Relaxed crystal structures

RbLiMg2Te3 (P3m1), relaxed in r2SCAN+rVV10:
{"group": "P3m1", "cell": {"a": 4.599, "c": 12.582}, "sites": [["Rb", "1c", "2/3", "1/3", 0], ["Li", "1a", 0, 0, 0.5232], ["Mg", "1b", "1/3", "2/3", 0.2822], ["Mg", "1b", "1/3", "2/3", 0.7153], ["Te", "1b", "1/3", "2/3", 0.4995], ["Te", "1a", 0, 0, 0.2006], ["Te", "1a", 0, 0, 0.7951]]}

RbTlMg3Te4 (P2), relaxed in r2SCAN+rVV10:
{"group": "P2", "cell": {"a": 6.432, "b": 6.434, "c": 8.036, "beta": 111.82}, "sites": [["Rb", "1b", 0, 0.235, 0.5], ["Tl", "1d", 0.5, 0.6897, 0.5], ["Mg", "1a", 0, 0.5026, 0], ["Mg", "1c", 0.5, -0.0028, 0], ["Mg", "1c", 0.5, 0.4999, 0], ["Te", "2e", 0.3547, 0.2531, 0.2197], ["Te", "2e", 0.8491, 0.7453, 0.2221]]}

CaMgTe2 (Pmc21), relaxed in r2SCAN+rVV10:
{"group": "Pmc2_1", "cell": {"a": 4.918, "b": 9.1, "c": 6.314}, "sites": [["Ca", "2a", 0, 0.3322, 0], ["Mg", "2b", 0.5, 0.8363, 0.0356], ["Te", "2a", 0, 0.3248, 0.4982], ["Te", "2b", 0.5, 0.8594, 0.4964]]}

BaMgTe2 (Pmc21), relaxed in r2SCAN+rVV10:
{"group": "Pmc2_1", "cell": {"a": 4.89, "b": 9.754, "c": 7.108}, "sites": [["Ba", "2a", 0, 0.3274, 0], ["Mg", "2b", 0.5, 0.839, 0.0557], ["Te", "2a", 0, 0.3154, 0.4919], ["Te", "2b", 0.5, 0.8913, 0.4409]]}

RbNaMg3Te4 (P2), relaxed in r2SCAN+rVV10:
{"group": "P2", "cell": {"a": 6.621, "b": 6.436, "c": 7.7, "beta": 106.05}, "sites": [["Rb", "1b", 0, 0.235, 0.5], ["Na", "1d", 0.5, 0.6433, 0.5], ["Mg", "1a", 0, 0.5269, 0], ["Mg", "1c", 0.5, 0.0153, 0], ["Mg", "1c", 0.5, 0.5208, 0], ["Te", "2e", 0.3248, 0.2749, 0.2128], ["Te", "2e", 0.8111, 0.7618, 0.2269]]}

Mg4ZnTe5 (I-4), relaxed in r2SCAN+rVV10:
{"group": "I-4", "cell": {"a": 10.066, "c": 6.375}, "sites": [["Zn", "2a", 0, 0, 0], ["Mg", "8g", 0.203, 0.3991, -0.001], ["Te", "8g", 0.0953, 0.1938, 0.2386], ["Te", "2d", 0, 0.5, 0.75]]}
